Relaxed structures: amorphous SiO2/HfO2 with an oxide layer of 75% Ce and 25% Zr

Each slab has the added oxide between SiO2 below and HfO2 above. Learned potentials melted, quenched and relaxed it. DFT then relaxed only its middle, for up to 12 steps.

A slab (Ce6Hf24O112Si24Zr2), relaxed in r2SCAN:
168
Lattice="10.5 0 0 0 10.5 0 0 0 30" pbc="T T F"
O 1.71 0.561 5.463
O 2.025 3.406 5.591
O 9.518 6.581 5.843
O 8.828 3.955 5.902
O 2.77 6.049 5.853
O 10.242 9.147 5.937
O 4.935 7.755 5.966
O 2.35 8.626 5.971
Si 1.447 2 6.184
O 10.325 1.927 6.307
Si 1.227 9.735 6.306
O 7.623 1.511 6.412
Si 3.375 7.465 6.421
O 7.717 8.217 6.518
Si 2.111 4.739 6.567
Si 9.323 7.994 6.625
Si 8.882 2.516 6.679
Si 9.522 5.212 6.685
Si 6.15 8.318 6.937
O 5.924 9.937 7.03
O 0.576 4.932 7.065
Si 6.875 0.625 7.578
O 2.175 1.933 7.641
O 3.033 4.495 7.862
O 1.116 10.161 7.896
O 3.365 7.484 8.047
O 8.635 5.38 8.053
O 9.944 7.774 8.131
O 8.842 2.826 8.277
O 5.944 7.46 8.317
O 8.086 10.448 8.423
O 5.98 1.523 8.57
Si 1.67 0.915 8.794
Si 8.258 4.146 9.028
Si 4.543 7.228 9.136
O 6.67 3.954 9.252
Si 3.397 4.635 9.425
O 0.543 1.714 9.694
Si 5.729 2.697 9.68
O 4.518 5.76 9.746
Si 9.608 7.854 9.695
O 2.75 0.182 9.795
O 4.163 3.22 9.83
O 7.977 8.024 9.808
Si 8.197 9.663 9.871
O 2.071 5.222 10.18
O 1.89 8.032 10.175
O 4.374 8.47 10.193
O 9.81 9.432 10.213
O 9.266 3.959 10.334
O 10.312 6.635 10.473
Si 2.962 9.207 10.564
Si 10.106 2.567 10.776
Si 1.427 6.611 10.822
O 7.221 10.287 10.968
O 6.219 2.176 11.129
O 8.883 1.669 11.395
Si 7.37 1.198 11.758
O 0.651 2.999 11.921
O 2.799 9.608 12.102
O 1.552 6.589 12.407
Ce 2.74 1.661 12.665
O 3.384 3.592 13.246
Ce 0.072 4.922 13.204
O 7.085 0.981 13.323
O 4.497 0.806 13.511
O 8.702 5.569 13.556
O 1.552 0.582 13.871
O 5.589 5.08 13.944
Ce 1.883 8.996 14.106
Si 5.856 0.238 14.164
O 6.03 9.145 14.273
Si 4.284 4.253 14.455
O 0.276 3.601 14.821
O 0.705 6.389 14.894
Zr 7.238 5.504 15.013
O 0.078 9.018 15.114
O 3.253 5.346 15.162
O 4.729 3.036 15.441
O 7.975 3.604 15.357
O 7.707 7.414 15.651
O 3.198 9.565 15.741
O 6.117 0.527 15.796
Si 1.927 5.912 15.843
Hf 6.546 8.912 16.252
Zr 9.797 3.646 16.527
O 2.206 7.415 16.511
Ce 9.782 7.772 16.544
Ce 6.535 2.64 16.599
O 5.982 4.98 16.614
O 4.893 7.768 16.735
O 8.922 5.457 16.873
Si 3.446 8.442 16.877
O 8.418 9.535 16.942
O 1.301 4.962 16.971
O 8.736 1.965 17.178
O 3.303 9.205 18.364
O 6.322 9.228 18.396
O 0.08 9.356 18.433
Hf 8.828 0.297 18.495
Ce 5.147 5.388 18.544
O 7.125 3.952 18.596
O 3.273 4.053 18.623
O 0.115 1.35 18.725
O 6.679 1.305 18.676
O 10.27 4.03 18.665
O 3.208 6.599 18.736
O 7.058 6.67 18.726
O 10.346 6.693 18.724
O 3.379 1.259 18.78
Hf 1.622 5.252 19.014
Hf 1.66 0.104 19.097
Hf 5.054 0.101 19.146
Hf 8.627 5.362 19.071
O 8.556 9.198 19.998
Hf 6.922 2.733 20.239
Hf 3.405 2.791 20.216
Hf 6.827 8.057 20.155
Hf 10.32 8.079 20.203
Hf 10.336 2.724 20.269
O 5.177 3.847 20.293
Hf 3.35 7.877 20.276
O 8.647 1.38 20.512
O 1.592 3.861 20.492
O 1.66 9.152 20.465
O 4.991 9.197 20.543
O 8.635 3.947 20.595
O 5.117 6.685 20.615
O 1.639 1.345 20.718
O 5.14 1.379 20.734
O 1.586 6.613 20.69
O 8.654 6.713 20.705
O 10.361 2.538 22.349
O 10.366 7.784 22.346
O 3.367 2.534 22.355
O 6.867 2.541 22.361
O 3.376 7.782 22.351
O 6.882 7.789 22.355
O 3.374 0.007 22.543
O 10.369 0.01 22.54
O 10.371 5.255 22.547
O 6.872 0.011 22.55
O 3.372 5.255 22.551
O 6.871 5.261 22.558
Hf 1.62 1.122 22.828
Hf 5.122 1.125 22.841
Hf 8.62 1.129 22.835
Hf 1.621 6.368 22.833
Hf 5.122 6.373 22.84
Hf 8.624 6.377 22.837
Hf 3.368 3.784 23.943
Hf 6.869 3.791 23.947
Hf 10.368 3.785 23.939
Hf 3.374 9.036 23.933
Hf 6.877 9.039 23.939
Hf 10.372 9.037 23.929
O 1.613 2.488 24.304
O 5.115 2.491 24.317
O 8.62 2.496 24.313
O 1.622 7.741 24.299
O 5.127 7.742 24.31
O 8.632 7.745 24.312
O 1.619 4.932 24.367
O 5.116 4.934 24.371
O 8.621 4.939 24.368
O 1.623 10.182 24.354
O 5.122 10.182 24.363
O 8.625 10.189 24.361

A slab (Ce6Hf24O112Si24Zr2), relaxed in r2SCAN:
168
Lattice="10.5 0 0 0 10.5 0 0 0 30" pbc="T T F"
O 8.546 9.016 5.435
O 9.991 1.163 5.632
O 8.214 6.169 5.665
O 1.482 3.083 6.06
O 9.409 3.753 6.077
Si 7.879 7.685 6.198
Si 9.007 10.452 6.186
O 6.736 4.058 6.261
O 2.165 5.665 6.344
O 7.59 0.715 6.403
Si 10.462 2.546 6.421
O 6.249 7.796 6.354
Si 8.198 4.75 6.507
O 3.49 7.952 6.647
O 4.088 3.887 6.681
Si 2.477 4.132 6.828
O 5.176 10.099 6.87
Si 4.969 8.501 7.091
Si 2.273 7.023 7.242
Si 5.566 3.624 7.309
O 0.841 7.789 7.291
Si 6.334 0.602 7.421
O 9.816 9.944 7.511
O 5.664 2.043 7.622
O 8.616 7.689 7.636
O 10.492 2.224 8.004
Si 10.016 8.405 8.012
O 8.33 4.993 8.124
O 2.137 4.033 8.413
O 5.89 4.426 8.708
O 4.992 8.235 8.68
O 6.987 0.029 8.787
O 2.608 6.528 8.767
Si 7.31 4.896 9.388
Si 10.441 1.778 9.531
Si 2.479 5.123 9.575
O 10.188 8.191 9.579
O 2.503 9.031 9.747
O 1.094 0.693 9.862
O 9.016 1.195 9.919
Si 4.135 8.898 9.868
Si 7.675 0.338 10.218
O 4.589 10.445 10.178
O 7.834 3.727 10.345
O 7.18 6.197 10.379
O 3.69 4.502 10.476
O 0.073 2.969 10.607
O 1.221 5.307 10.594
Si 1.659 9.994 10.756
O 8.274 9.461 10.858
Si 9.572 8.525 11.035
O 6.825 1.2 11.247
O 4.447 8.003 11.153
Si 0.789 4.07 11.55
O 0.474 9.238 11.645
Si 4.312 0.527 11.677
O 4.311 2.125 11.815
Si 3.7 3.658 11.901
O 9.077 7.239 11.875
O 2.706 10.487 11.937
Si 7.563 6.546 11.955
Ce 8.188 2.83 12.189
O 2.111 3.412 12.203
O 6.6 7.736 12.559
Si 5.117 8.351 12.586
O 10.232 4.396 12.706
O 5.142 10.041 12.738
O 7.477 5.257 12.927
O 4.416 4.526 13.037
O 8.522 0.982 13.318
O 4.051 7.768 13.626
O 6.828 2.85 13.87
Ce 1.883 8.552 13.934
O 1.664 6.383 14.105
O 10.443 8.864 14.511
Ce 7.036 0.694 14.64
Zr 0.386 4.648 14.707
Ce 3.735 5.694 14.794
O 10.353 2.687 15.034
O 2.317 3.939 14.997
Hf 6.883 4.62 14.951
O 5.882 6.431 15.078
O 8.826 4.884 15.366
O 4.197 1.104 15.579
O 2.853 9.036 15.681
O 6.12 9.376 15.691
O 5.053 3.94 15.89
Si 9.668 8.95 15.949
O 8.883 10.39 15.909
O 8.619 7.69 16.003
Zr 3.351 2.733 16.326
O 7.391 2.191 16.38
O 0.455 5.649 16.499
Hf 6.587 7.606 16.681
Hf 4.339 9.918 16.702
Ce 9.847 1.853 16.801
O 6.898 5.43 17.072
O 3.4 5.47 17.076
O 0.26 8.932 17.14
O 1.464 2.603 17.25
Hf 9.01 5.806 17.316
O 4.982 8.156 17.761
Si 6.918 1.796 17.909
O 5.705 0.74 17.966
O 9.243 3.946 18.128
Hf 5.15 4.614 18.085
Hf 1.646 5.894 18.111
O 3.925 3.014 18.242
O 3.123 10.47 18.226
O 7.82 7.382 18.348
O 8.305 1.068 18.422
O 6.633 3.202 18.727
O 2.458 7.582 18.672
O 0.433 0.724 18.757
O 10.257 6.533 18.826
Hf 1.39 9.393 18.798
Hf 1.472 2.656 19.299
O 1.726 4.598 19.527
O 4.814 5.88 19.539
Hf 4.182 7.755 19.82
Hf 8.55 3.672 20.043
Hf 8.903 7.532 20.048
Hf 9.26 0.414 20.141
Ce 4.443 0.587 20.052
O 10.374 9.066 20.053
O 10.21 2.507 20.24
O 5.346 9.282 20.191
O 8.096 5.603 20.525
O 2.721 9.223 20.519
O 2.704 1.878 20.569
O 7.981 9.28 20.56
O 7.75 1.944 20.675
O 3.861 0.364 22.207
O 9.113 0.367 22.216
O 3.86 3.869 22.209
O 9.11 3.87 22.216
O 3.862 7.367 22.207
O 9.113 7.366 22.215
O 1.333 0.372 22.407
O 6.585 0.374 22.407
O 1.332 3.871 22.404
O 6.584 3.873 22.407
O 1.334 7.371 22.406
O 6.586 7.373 22.409
Hf 2.447 2.122 22.692
Hf 7.699 2.122 22.699
Hf 2.449 5.621 22.692
Hf 7.7 5.622 22.701
Hf 2.449 9.121 22.692
Hf 7.701 9.122 22.7
Hf 5.112 0.37 23.792
Hf 10.365 0.371 23.799
Hf 5.113 3.871 23.793
Hf 10.365 3.871 23.798
Hf 5.113 7.371 23.794
Hf 10.365 7.37 23.798
O 1.011 2.122 24.22
O 3.818 2.119 24.163
O 6.259 2.122 24.22
O 9.069 2.123 24.172
O 1.013 5.62 24.219
O 3.82 5.623 24.164
O 6.259 5.621 24.221
O 9.07 5.623 24.174
O 1.012 9.122 24.219
O 3.819 9.119 24.165
O 6.259 9.124 24.22
O 9.071 9.118 24.173

A slab (Ce6Hf24O112Si24Zr2), relaxed in r2SCAN:
168
Lattice="10.5 0 0 0 10.5 0 0 0 29" pbc="T T F"
O 1.194 2.421 5.061
O 9.444 0.815 5.421
O 1.853 4.984 5.444
O 3.773 2.955 5.486
O 1.628 7.661 5.539
O 5.391 8.342 5.695
O 7.312 9.922 5.72
O 5.031 0.62 5.835
Si 2.246 3.444 5.779
O 3.962 6.274 5.765
O 1.341 10.381 5.84
Si 0.433 1.247 5.883
O 9.752 8.802 6.01
Si 2.404 6.354 6.134
O 6.418 5.698 6.266
Si 0.856 8.887 6.277
Si 5.823 9.786 6.309
Si 8.786 10.09 6.273
Si 4.861 2.137 6.394
O 6.269 3.005 6.405
Si 5.295 6.881 6.409
Si 6.443 4.4 7.258
O 0.125 1.775 7.386
O 2.088 3.343 7.378
O 2.34 6.485 7.763
O 4.353 1.982 7.945
O 1.108 8.76 7.875
O 5.719 9.681 7.938
O 8.699 10.322 7.888
O 5.27 7.155 8.011
O 5.158 4.375 8.254
O 7.704 4.504 8.289
Si 0.986 2.712 8.367
Si 1.553 7.498 8.777
Si 5.941 8.342 8.866
O 0.121 3.906 9.014
Si 4.883 3.005 9.083
O 7.513 8.289 9.233
Si 8.982 4.074 9.266
Si 8.446 9.637 9.307
O 1.501 1.875 9.632
O 6.298 2.485 9.644
O 8.799 2.479 9.599
O 0.458 6.777 9.706
O 2.764 7.831 9.818
O 7.562 0.229 10.177
O 9.715 9.267 10.192
O 5.14 8.718 10.252
O 2.808 10.319 10.257
Si 7.554 1.865 10.368
O 3.977 3.111 10.391
O 8.77 5.106 10.474
Si 3.524 8.935 10.669
Si 1.84 0.955 10.904
O 5.17 0.874 11.444
O 0.531 0.384 11.674
Si 4.219 2.183 11.741
Ce 10.334 5.875 11.689
Si 10.077 9.567 11.769
O 7.775 2.141 11.96
O 2.699 1.699 12.063
Ce 6.452 9.831 12.211
O 10.124 3.702 12.314
O 0.463 8.325 12.347
O 3.529 8.785 12.274
O 8.707 9.75 12.612
O 4.9 3.042 12.896
Si 8.795 3.088 12.914
O 6.123 7.891 13.035
O 9.168 6.454 13.417
O 7.73 4.212 13.497
O 1.487 5.847 13.638
Ce 2.155 8.054 13.818
O 5.749 0.357 13.991
O 8.951 2.147 14.247
Ce 6.268 2.715 14.488
Si 5.564 7.472 14.465
O 4.007 7.002 14.686
Hf 8.335 5.69 14.987
O 6.26 6.112 15.045
Si 1.089 5.56 15.212
O 1.557 9.577 15.175
O 10.22 4.642 15.417
O 4.868 3.624 15.54
O 5.772 8.713 15.509
Si 5.542 10.328 15.538
O 0.83 7.121 15.687
Ce 9.878 9.145 15.867
O 4.078 0.287 16.034
O 8.351 7.523 16.031
O 10.354 0.761 16.137
Hf 9.58 2.672 16.118
O 7.78 3.89 16.111
O 2.288 4.834 16.063
O 6.76 0.663 16.218
Zr 4.442 5.429 16.228
Ce 2.138 0.499 17.023
O 0.552 2.812 17.604
O 3.557 6.679 17.649
O 6.061 5.896 17.739
O 8.575 9.508 17.723
O 8.569 2.215 17.819
O 0.619 9.153 17.776
O 4.157 4.253 17.905
O 8.584 5.771 17.886
Hf 7.427 7.608 17.982
O 6.088 2.424 18.145
O 6.095 9.275 18.086
Hf 7.29 4.128 18.202
O 0.967 5.892 18.247
Hf 7.083 0.623 18.284
Zr 2.056 4.097 18.257
O 3.12 9.527 18.312
O 2.947 2.017 18.407
Hf 2.011 7.709 18.444
Hf 4.558 2.663 19.445
Hf 4.563 5.861 19.425
Hf 9.901 2.315 19.462
Hf 9.851 5.829 19.473
O 8.689 7.664 19.525
Hf 4.688 9.154 19.523
Hf 9.83 9.47 19.454
O 8.663 4.031 19.671
O 0.603 0.636 19.828
O 5.538 0.614 19.837
O 8.521 0.605 19.752
O 0.651 4.003 19.918
O 5.945 4.268 19.906
O 5.946 7.502 19.862
O 3.361 7.552 19.949
O 3.242 4.287 20.005
O 0.638 7.735 19.975
O 4.745 2.384 21.589
O 9.995 2.385 21.588
O 4.744 5.887 21.588
O 9.994 5.887 21.587
O 4.744 9.384 21.587
O 9.994 9.387 21.586
O 2.023 2.378 21.784
O 7.272 2.379 21.785
O 2.022 5.877 21.783
O 7.273 5.877 21.786
O 2.022 9.378 21.783
O 7.272 9.378 21.783
Hf 0.909 0.628 22.072
Hf 6.159 0.627 22.071
Hf 0.91 4.128 22.072
Hf 6.16 4.129 22.073
Hf 0.91 7.628 22.07
Hf 6.16 7.628 22.072
Hf 3.495 2.377 23.174
Hf 8.746 2.378 23.173
Hf 3.495 5.877 23.173
Hf 8.746 5.878 23.172
Hf 3.496 9.376 23.172
Hf 8.746 9.378 23.172
O 4.791 0.629 23.544
O 10.041 0.633 23.545
O 4.79 4.132 23.545
O 10.041 4.133 23.542
O 4.791 7.632 23.545
O 10.041 7.633 23.543
O 2.35 0.627 23.598
O 7.601 0.628 23.596
O 2.349 4.127 23.598
O 7.6 4.128 23.6
O 2.35 7.626 23.596
O 7.601 7.628 23.597

A slab (Ce6Hf24O112Si24Zr2), relaxed in r2SCAN:
168
Lattice="10.5 0 0 0 10.5 0 0 0 30" pbc="T T F"
O 4.05 3.231 5.458
O 6.595 4.036 5.53
O 1.349 4.02 5.71
O 7.47 6.649 5.721
O 6.12 1.372 5.867
O 3.249 5.728 5.941
O 5.039 7.69 5.876
Si 5.555 2.891 6.043
O 9.084 4.483 6.129
O 6.96 9.418 6.077
Si 2.902 4.169 6.19
Si 7.578 5.099 6.295
Si 6.583 7.89 6.357
O 8.576 0.774 6.549
Si 0.034 3.964 6.695
Si 3.808 7.034 6.705
Si 7.029 0.372 6.803
O 2.605 8.134 6.814
O 0.534 10.145 7.047
O 0.008 2.388 7.082
Si 9.966 0.881 7.359
O 5.448 2.96 7.649
Si 1.488 8.949 7.7
O 2.979 3.756 7.782
O 6.995 5.216 7.83
O 0.316 5.029 7.886
O 6.71 7.757 7.982
O 4.504 6.445 8.079
O 0.514 7.755 8.256
O 6.599 0.377 8.428
Si 6.077 6.374 8.548
Si 4.164 3.02 8.606
O 2.411 9.719 8.786
O 9.461 0.794 8.889
Si 0.559 6.25 8.897
O 3.743 1.508 9.014
O 1.311 1.508 9.581
Si 2.605 0.593 9.651
O 9.926 3.246 9.712
O 1.925 6.111 9.766
O 4.493 3.846 9.888
Si 10.266 1.687 10.013
O 9.848 5.965 10.03
Si 6.737 0.449 10.055
O 5.905 6.091 10.14
O 7.85 9.906 10.582
O 5.353 10.237 10.565
O 6.998 1.959 10.681
Si 9.883 4.456 10.782
Si 5.01 4.94 10.921
O 2.994 0.384 11.25
Si 2.04 5.623 11.333
O 0.89 9.111 11.425
O 10.124 1.262 11.534
O 0.866 4.479 11.538
Ce 9.231 8.698 11.549
O 8.562 4.112 11.628
O 3.612 5.371 11.646
O 3.518 8.426 11.599
Si 4.256 9.88 11.665
Si 7.242 3.125 11.871
O 5.987 4.167 11.906
Si 2.034 8.339 12.317
O 1.595 6.785 12.369
O 8.443 7.426 12.847
O 4.853 10.023 13.139
Ce 1.02 0.606 13.213
O 7.296 2.484 13.321
O 9.548 9.919 13.437
O 1.99 9.121 13.718
O 2.551 1.545 14.025
O 7.403 5.202 14.234
O 7.085 10.422 14.291
Si 5.673 9.679 14.492
Si 8.636 10.448 14.693
O 5.946 8.125 14.894
O 9.162 1.442 15.025
Ce 7.957 7.011 14.95
Ce 7.342 3.379 15.313
O 0.888 0.331 15.829
O 4.81 10.175 15.76
O 10.182 7.038 15.909
O 8.909 9.36 15.856
O 9.62 3.804 16.018
Ce 3.189 1.158 16.124
O 4.368 2.965 16.095
O 3.957 6.125 16.299
O 1.719 2.903 16.451
Hf 10.39 2.023 16.561
Zr 0.372 8.945 16.605
Hf 3.173 4.381 16.819
O 7.795 5.671 16.772
O 7.183 2.114 16.918
Ce 4.633 7.996 17.029
Zr 9.929 5.463 17.14
O 2.409 8.91 17.127
O 1.424 5.413 17.635
O 9.55 1.498 18.257
O 2.61 1.078 18.371
O 0.022 9.507 18.406
O 6.144 7.248 18.517
O 9.254 6.761 18.628
O 6.344 4.009 18.731
O 8.946 4.087 18.719
O 3.618 4.322 18.729
O 4.583 9.858 18.7
Hf 7.557 2.292 18.853
O 3.592 7.389 18.932
Hf 7.397 5.712 18.982
Hf 2.459 9.423 19.171
O 7.495 0.317 19.445
Hf 2.264 5.91 19.451
O 1.101 3.032 19.592
Si 2.078 1.758 19.776
O 1.337 7.785 19.807
Hf 9.563 0.207 19.957
O 1.202 0.435 20.253
O 5.943 2.113 20.274
Hf 4.93 3.9 20.295
Hf 5.535 0.036 20.364
Hf 10.007 3.881 20.447
Hf 10.011 7.26 20.421
Hf 5.051 7.418 20.437
O 0.711 5.507 20.609
O 6.05 5.634 20.579
O 3.318 2.14 20.766
O 8.929 2.129 20.756
O 8.676 5.588 20.834
O 9.074 8.983 20.827
O 3.559 5.557 20.925
O 6.295 8.849 20.884
O 3.594 9.137 20.879
O 4.729 0.306 22.521
O 9.977 0.307 22.514
O 4.726 3.803 22.522
O 9.976 3.804 22.517
O 4.724 7.301 22.515
O 9.973 7.302 22.51
O 2.199 0.306 22.715
O 7.446 0.302 22.712
O 2.196 3.804 22.716
O 7.445 3.801 22.714
O 2.192 7.304 22.705
O 7.444 7.303 22.704
Hf 3.313 2.055 23.006
Hf 8.561 2.053 22.999
Hf 3.31 5.555 22.999
Hf 8.56 5.553 22.993
Hf 3.31 9.053 22.997
Hf 8.56 9.052 22.991
Hf 0.723 0.302 24.102
Hf 5.974 0.3 24.106
Hf 0.721 3.804 24.105
Hf 5.973 3.802 24.107
Hf 0.721 7.303 24.097
Hf 5.973 7.301 24.099
O 7.118 2.05 24.525
O 1.867 2.054 24.529
O 4.675 2.056 24.485
O 9.924 2.055 24.476
O 1.865 5.556 24.523
O 4.674 5.556 24.477
O 7.118 5.554 24.521
O 9.922 5.558 24.472
O 7.119 9.049 24.521
O 1.867 9.05 24.521
O 4.676 9.051 24.472
O 9.925 9.054 24.467

A slab (Ce6Hf24O112Si24Zr2), relaxed in r2SCAN:
168
Lattice="10.5 0 0 0 10.5 0 0 0 29" pbc="T T F"
O 5.556 5.339 5.119
O 2.915 6.08 5.146
O 4.749 7.971 5.24
O 3.831 10.454 5.159
O 6.627 9.704 5.263
O 1.243 9.675 5.394
Si 4.431 6.442 5.625
O 7.293 3.114 5.671
O 9.223 9.119 5.661
Si 5.069 9.499 5.698
O 1.045 4.351 5.78
O 0.517 7.113 5.778
Si 2.395 0.167 5.957
O 1.891 1.73 6.012
Si 1.555 5.878 6.036
O 9.864 2.401 6.083
Si 6.113 4.17 6.118
Si 0.204 8.68 6.17
Si 7.862 9.688 6.339
Si 0.844 2.901 6.516
Si 8.362 2.306 6.649
O 4.822 3.277 6.59
O 8.015 0.734 6.828
O 4.457 6.346 7.239
O 5.171 9.845 7.297
O 2.683 10.059 7.444
O 6.718 4.893 7.456
O 1.917 5.953 7.617
O 7.599 8.615 7.554
O 0.293 8.938 7.777
O 8.348 3.036 8.12
O 0.941 3.118 8.13
Si 4.509 2.993 8.17
Si 3.371 5.82 8.302
Si 4.021 10.445 8.279
O 3.85 1.557 8.368
Si 7.117 3.914 8.7
O 3.652 4.265 8.719
O 5.889 2.923 9.049
Si 8.02 8.532 9.099
Si 10.325 8.912 9.316
O 9.319 7.572 9.39
O 8.931 9.903 9.515
O 3.245 6.724 9.644
O 3.988 9.724 9.697
Si 0.766 3.02 9.76
O 10.146 4.155 9.978
O 7.607 4.742 9.969
O 6.713 8.318 9.989
O 0.295 1.593 10.399
O 0.962 9.155 10.396
O 2.015 3.534 10.695
Si 8.898 4.444 10.909
O 3.02 1.157 11.194
Si 4.025 10.426 11.166
O 5.681 10.479 11.314
Si 6.378 8.917 11.454
Ce 2.492 7.334 11.582
Ce 8.061 0.95 11.724
O 8.51 3.184 11.879
O 3.636 5.23 11.917
O 9.312 5.676 11.863
Ce 1.163 0.366 12.078
Si 2.618 3.989 12.124
O 5.254 8.08 12.179
O 7.752 9.396 12.16
O 3.199 9.466 12.217
O 6.828 6.031 12.353
O 0.685 7.997 12.732
O 9.766 1.188 13.03
O 3.48 2.964 13.022
O 1.322 4.493 13.008
Si 8.257 5.972 13.058
Hf 5.085 5.975 13.296
O 3.384 7.182 13.541
O 7.215 1.62 13.613
O 4.608 0.624 13.764
O 8.799 7.273 13.873
O 2.001 1.104 14.124
Si 3.491 1.763 14.117
Hf 8.801 2.872 14.123
Si 10.405 7.626 14.088
O 8.209 4.775 14.153
Zr 4.47 8.961 14.186
Si 1.066 4.748 14.614
O 5.85 7.395 14.556
O 5.488 4.722 14.751
O 0.499 6.257 14.783
O 10.473 8.955 15.006
O 10.475 3.617 15.131
Zr 6.103 1.163 15.425
O 2.421 4.459 15.383
O 2.989 9.303 15.394
O 5.956 9.792 15.406
O 4.255 2.326 15.48
O 8.211 2.331 15.961
Ce 6.995 6.461 16.115
Hf 4.142 4.392 16.302
Ce 1.282 10.008 16.32
O 4.238 6.351 16.375
O 8.665 5.237 16.941
Hf 9.726 3.279 17.24
O 8.227 7.775 17.348
O 5.788 0.981 17.495
O 2.727 0.647 17.579
O 0.239 1.57 17.631
O 5.984 5.061 17.677
O 0.591 8.215 17.747
O 0.476 4.835 17.83
O 5.732 8.23 17.926
Hf 9.793 6.616 18.048
O 3.244 8.373 17.961
O 3.397 4.534 18.221
Hf 4.401 6.638 18.336
Hf 4.425 9.996 18.271
O 8.459 3.26 18.812
O 8.271 9.975 19.124
Ce 7.261 1.269 19.226
Hf 1.593 1.114 19.3
Hf 7.232 8.271 19.279
Hf 7.092 4.75 19.363
Hf 1.798 4.877 19.385
Hf 1.826 8.345 19.418
O 8.363 6.46 19.494
O 2.955 6.594 19.717
O 1.031 3.022 19.843
O 0.499 6.563 19.808
O 0.542 10.047 19.834
O 5.787 9.994 19.826
O 3.092 10.136 19.78
O 6.011 3.077 19.859
O 5.821 6.478 19.868
O 1.768 1.286 21.504
O 7.018 1.286 21.502
O 1.77 4.786 21.506
O 7.019 4.787 21.504
O 1.772 8.281 21.509
O 7.02 8.284 21.505
O 4.492 1.294 21.698
O 9.741 1.285 21.696
O 4.49 4.796 21.7
O 9.742 4.789 21.7
O 4.492 8.291 21.699
O 9.744 8.285 21.699
Hf 0.357 3.037 21.987
Hf 5.607 3.045 21.986
Hf 0.361 6.537 21.991
Hf 5.609 6.543 21.988
Hf 0.358 10.036 21.987
Hf 5.607 10.042 21.986
Hf 3.021 1.292 23.088
Hf 8.269 1.285 23.087
Hf 3.021 4.793 23.092
Hf 8.272 4.787 23.089
Hf 3.024 8.29 23.093
Hf 8.273 8.285 23.089
O 1.725 3.042 23.462
O 4.168 3.044 23.512
O 6.975 3.041 23.46
O 9.417 3.034 23.51
O 1.73 6.537 23.467
O 4.173 6.544 23.519
O 6.98 6.538 23.462
O 9.422 6.538 23.517
O 1.726 10.042 23.462
O 4.168 10.043 23.511
O 6.974 10.04 23.461
O 9.417 10.036 23.511
